Relaxed surfaces of MnNi2Te3 (P63/mmc)

Miller indices refer to the conventional cell with roughly a = 4.0 Å, c = 17.1 Å. A slab's termination, or an adsorbate's site, needn't be the most stable one. Unless it was free, the lattice is the bulk crystal's, which may come from another functional.

A (0001) slab (2 Mn, 4 Ni and 6 Te atoms, net moment 0.1 μB), relaxed in r2SCAN with the first 5 atoms held:
12
Lattice="4.0588 0 0 -2.0294 3.515 0 0 0 30.3195" pbc="T T F"
Mn 0 0 12.86
Te 0 2.343 14.484
Ni 0 0 15.835
Te 2.029 1.172 17.208
Ni 0 0 18.58
Te 0 0 7.754
Ni 2.029 1.172 8.683
Ni 0 0 10.239
Te 2.029 1.172 11.159
Te 0 2.343 19.855
Mn 0 0 21.577
Te 2.029 1.172 22.971

A (10-12) slab (8 Mn, 16 Ni and 24 Te atoms, net moment 0.6 μB), relaxed in r2SCAN with the first 18 atoms held:
48
Lattice="4.0588 0 0 0 18.7574 0 0 0 27.4465" pbc="T T F"
Te 0 6.054 11.616
Te 2.029 9.018 11.551
Mn 2.029 4.109 12.094
Mn 0 13.488 12.094
Te 0 2.164 12.571
Te 2.029 17.958 12.637
Ni 2.029 6.867 13.209
Ni 0 16.246 13.209
Te 0 11.104 13.658
Te 2.029 14.554 13.789
Ni 0 0.034 14.238
Ni 2.029 9.412 14.238
Te 0 7.701 14.81
Te 2.029 4.737 14.875
Mn 0 2.792 15.353
Mn 2.029 12.17 15.353
Te 2.029 0.847 15.83
Te 0 16.64 15.896
Te 0 13.486 7.125
Ni 2.029 11.965 8.02
Te 2.029 7.247 8.287
Te 0 10.314 8.28
Te 2.029 3.472 8.83
Mn 2.029 14.574 8.782
Mn 0 5.438 8.981
Te 0 0.293 9.274
Ni 0 8.153 9.921
Ni 0 2.714 10.076
Ni 2.029 17.53 10.113
Te 0 15.858 10.411
Te 2.029 12.404 10.538
Ni 2.029 1.241 10.954
Ni 0 10.682 10.977
Ni 0 5.66 16.492
Ni 2.029 14.976 16.47
Te 0 13.254 16.908
Te 2.029 9.8 17.036
Ni 0 8.128 17.334
Ni 2.029 4.187 17.371
Ni 2.029 17.505 17.526
Te 2.029 6.608 18.172
Mn 2.029 1.462 18.466
Te 0 3.428 18.617
Mn 0 11.084 18.664
Te 2.029 15.344 19.166
Te 0 18.411 19.16
Ni 0 13.693 19.426
Te 2.029 12.172 20.322

A (10-13) slab (8 Mn, 16 Ni and 24 Te atoms, net moment 0.3 μB), relaxed in r2SCAN with the first 15 atoms held:
48
Lattice="4.0588 0 0 2.0294 20.3376 0 0 0 26.9849" pbc="T T F"
Ni 2.029 17.939 11.95
Ni 2.029 4.511 12.029
Mn 4.059 11.225 11.99
Te 4.059 8.621 13.151
Te 2.029 15.55 13.242
Te 2.029 2.141 13.333
Mn 4.059 0.145 13.492
Ni 2.029 6.858 13.453
Ni 4.059 13.769 13.532
Te 4.059 5.077 13.743
Te 4.059 18.486 13.652
Te 2.029 12.006 13.834
Ni 4.059 2.689 15.035
Mn 2.029 9.402 14.995
Ni 4.059 16.116 14.956
Te 4.059 11.955 7.127
Te 2.029 5.423 7.25
Te 2.029 1.563 7.653
Mn 4.059 3.497 7.711
Te 4.059 8.579 7.725
Ni 2.029 10.274 7.73
Mn 2.029 12.768 8.934
Ni 4.059 6.147 8.957
Ni 4.059 19.888 9.328
Te 4.059 17.346 10.023
Te 2.029 10.343 10.29
Mn 2.029 1.956 10.399
Te 4.059 3.919 10.442
Ni 4.059 8.55 10.434
Ni 2.029 15.677 10.647
Te 2.029 6.81 10.688
Te 4.059 13.891 10.712
Te 2.029 20.261 10.703
Ni 2.029 1.136 15.704
Te 4.059 13.764 16.227
Ni 4.059 5.028 16.286
Te 2.029 6.755 16.32
Mn 4.059 18.613 16.362
Ni 2.029 11.885 16.461
Te 4.059 10.217 16.712
Te 2.029 16.632 16.82
Te 4.059 0.174 16.857
Te 2.029 3.403 16.861
Ni 2.029 14.207 17.564
Mn 4.059 7.868 18.168
Te 2.029 12.227 19.143
Ni 4.059 10.486 19.259
Te 2.029 8.728 19.894

A (10-13) slab (12 Mn, 24 Ni and 36 Te atoms, net moment 0.2 μB), relaxed in r2SCAN with the first 15 atoms held:
72
Lattice="4.0588 0 0 2.0294 20.3376 0 0 0 32.9962" pbc="T T F"
Ni 4.059 2.689 15.035
Mn 2.029 9.402 14.995
Ni 4.059 16.116 14.956
Te 2.029 6.798 16.157
Te 4.059 13.727 16.248
Te 4.059 0.318 16.338
Ni 4.059 5.036 16.458
Ni 2.029 11.946 16.538
Mn 4.059 18.66 16.498
Te 2.029 3.255 16.749
Te 2.029 16.663 16.658
Te 4.059 10.184 16.839
Ni 2.029 0.866 18.041
Mn 4.059 7.58 18.001
Ni 2.029 14.293 17.961
Te 4.059 11.954 7.124
Te 2.029 5.457 7.27
Te 2.029 1.609 7.706
Te 4.059 8.596 7.741
Ni 2.029 10.286 7.747
Mn 4.059 3.535 7.755
Mn 2.029 12.782 8.923
Ni 4.059 6.17 8.981
Ni 4.059 19.925 9.352
Te 4.059 17.376 10.013
Te 2.029 10.374 10.311
Ni 4.059 8.575 10.444
Mn 2.029 1.997 10.467
Te 4.059 3.96 10.482
Ni 2.029 15.689 10.633
Te 2.029 6.825 10.708
Te 4.059 13.928 10.688
Te 2.029 20.283 10.726
Ni 2.029 17.92 11.921
Mn 4.059 11.3 11.998
Ni 2.029 4.512 12.111
Te 4.059 8.613 13.147
Te 2.029 15.54 13.231
Te 2.029 2.119 13.359
Mn 4.059 0.115 13.507
Ni 2.029 6.864 13.456
Ni 4.059 13.777 13.518
Te 4.059 18.474 13.651
Te 4.059 5.086 13.786
Te 2.029 12.028 13.835
Te 4.059 4.95 19.137
Te 2.029 11.963 19.273
Te 4.059 18.79 19.412
Ni 2.029 3.212 19.461
Ni 4.059 10.221 19.513
Te 4.059 14.884 19.645
Te 4.059 1.453 19.729
Te 2.029 8.398 19.778
Mn 2.029 16.861 20.108
Mn 2.029 5.737 20.926
Ni 4.059 12.546 21.001
Ni 2.029 19.531 21.069
Ni 4.059 17.942 21.837
Te 4.059 10.144 22.203
Ni 4.059 1.48 22.303
Te 2.029 3.164 22.282
Ni 2.029 8.247 22.404
Mn 4.059 14.989 22.382
Te 4.059 6.575 22.65
Te 2.029 13.014 22.86
Te 4.059 20.22 22.929
Te 2.029 16.915 22.963
Ni 2.029 10.566 23.541
Mn 4.059 4.231 24.136
Te 2.029 8.567 25.091
Ni 4.059 6.837 25.204
Te 2.029 5.09 25.858

A (10-11) slab (6 Mn, 12 Ni and 18 Te atoms, net moment 0.4 μB), relaxed in r2SCAN with the first 15 atoms held:
36
Lattice="4.0588 0 0 2.0294 17.7419 0 0 0 25.1903" pbc="T T F"
Te 2.029 14.293 10.585
Ni 4.059 10.046 10.922
Te 2.029 5.306 11.16
Ni 4.059 12.737 11.466
Te 4.059 2.404 11.768
Mn 4.059 15.653 12.056
Te 2.029 11.159 12.343
Ni 2.029 0.827 12.645
Te 4.059 8.258 12.952
Ni 2.029 3.518 13.189
Te 2.029 17.013 13.526
Mn 2.029 6.434 13.778
Te 4.059 13.596 14.031
Ni 2.029 9.349 14.368
Te 4.059 4.609 14.605
Te 4.059 14.705 7.072
Ni 2.029 13.395 8.227
Te 2.029 3.108 8.39
Mn 2.029 16.117 8.521
Te 4.059 11.855 8.843
Ni 4.059 1.584 9.357
Te 2.029 8.861 9.452
Ni 4.059 4.101 9.881
Te 4.059 17.663 9.928
Mn 4.059 7.181 10.364
Ni 2.029 12 14.733
Te 2.029 1.686 15.278
Ni 4.059 8.1 15.523
Mn 2.029 15.101 15.582
Te 4.059 10.65 15.837
Ni 4.059 0.061 15.967
Ni 4.059 2.914 16.534
Te 2.029 7.57 16.903
Te 4.059 16.357 17.058
Mn 4.059 5.577 17.153
Te 2.029 3.805 18.065

A (20-21) slab (12 Mn, 24 Ni and 36 Te atoms, net moment 0.3 μB), relaxed in r2SCAN with the first 30 atoms held:
72
Lattice="4.0588 0 0 2.0294 34.9575 0 0 0 26.2288" pbc="T T F"
Ni 4.059 2.253 11.064
Te 2.029 15.097 11.185
Ni 4.059 4.984 11.341
Te 4.059 29.807 11.494
Mn 4.059 7.944 11.64
Te 2.029 21.038 11.785
Ni 4.059 10.904 11.939
Te 2.029 0.791 12.094
Ni 4.059 13.635 12.215
Te 2.029 26.98 12.386
Mn 4.059 16.595 12.514
Te 2.029 6.21 12.642
Ni 4.059 19.555 12.813
Te 2.029 32.399 12.934
Ni 4.059 22.286 13.089
Te 2.029 12.152 13.243
Mn 4.059 25.246 13.388
Te 4.059 3.383 13.534
Ni 4.059 28.206 13.687
Te 2.029 18.093 13.843
Ni 4.059 30.937 13.963
Te 4.059 9.324 14.134
Mn 4.059 33.897 14.263
Te 2.029 23.512 14.391
Ni 2.029 1.9 14.562
Te 4.059 14.744 14.682
Ni 2.029 4.631 14.838
Te 2.029 29.454 14.991
Mn 2.029 7.591 15.137
Te 4.059 20.685 15.283
Te 4.059 10.151 7.194
Te 4.059 15.316 7.573
Mn 2.029 8.506 8.31
Te 4.059 21.381 8.365
Ni 2.029 11.18 8.627
Te 4.059 6.557 8.703
Ni 2.029 14.044 8.833
Te 4.059 27.528 8.825
Mn 2.029 16.748 8.909
Te 4.059 32.669 9.378
Ni 2.029 19.975 9.477
Te 4.059 12.528 9.703
Ni 2.029 22.54 9.736
Mn 2.029 25.841 9.825
Te 2.029 3.526 9.937
Ni 2.029 6.085 10.084
Te 4.059 18.385 10.222
Ni 2.029 28.516 10.316
Ni 2.029 31.344 10.601
Mn 2.029 34.095 10.702
Te 2.029 9.741 10.768
Te 4.059 23.96 10.775
Ni 2.029 10.667 15.292
Te 4.059 0.424 15.432
Ni 2.029 13.232 15.533
Te 4.059 26.523 15.997
Mn 2.029 16.398 16.065
Te 4.059 5.964 16.177
Ni 2.029 19.148 16.179
Ni 2.029 21.975 16.457
Te 4.059 32.109 16.557
Te 4.059 11.823 16.665
Mn 2.029 24.645 16.956
Ni 2.029 27.931 17.034
Te 2.029 3.015 17.054
Ni 2.029 30.489 17.311
Te 4.059 17.821 17.397
Ni 4.059 1.526 17.736
Mn 2.029 33.799 17.713
Te 4.059 22.959 17.954
Te 4.059 29.085 18.416
Te 2.029 0.39 19.025
